Relaxed surfaces of LaPSrSe (P4/mmm)

Miller indices refer to the conventional cell with roughly a = 4.3 Å, c = 6.2 Å. A slab's termination, or an adsorbate's site, needn't be the most stable one. Unless it was free, the lattice is the bulk crystal's, which may come from another functional.

A (110) slab (5 La, 5 P, 5 Se and 5 Sr atoms), relaxed in r2SCAN:
20
Lattice="6.1309 0 0 0 6.2129 0 0 0 27.9017" pbc="T T F"
Se 0 3.106 7.659
Sr 3.065 3.106 7.78
La 0 0 7.996
P 3.065 0 7.977
Sr 0 3.106 10.839
P 0 0 10.884
La 3.065 0 10.894
Se 3.065 3.106 10.867
La 0 0 13.951
P 3.065 0 13.951
Se 0 3.106 13.951
Sr 3.065 3.106 13.951
P 0 0 17.018
La 3.065 0 17.007
Se 3.065 3.106 17.034
Sr 0 3.106 17.063
La 0 0 19.906
P 3.065 0 19.925
Sr 3.065 3.106 20.122
Se 0 3.106 20.243

A (001) slab (3 La, 3 P, 3 Se and 3 Sr atoms), relaxed in r2SCAN with the first 4 atoms held:
12
Lattice="4.3352 0 0 0 4.3352 0 0 0 31.1723" pbc="T T F"
La 0 0 14.033
P 2.168 2.168 14.033
Se 0 0 17.139
Sr 2.168 2.168 17.139
P 2.168 2.168 7.843
La 0 0 7.886
Se 0 0 10.926
Sr 2.168 2.168 10.922
P 2.168 2.168 20.239
La 0 0 20.259
Sr 2.168 2.168 23.263
Se 0 0 23.37
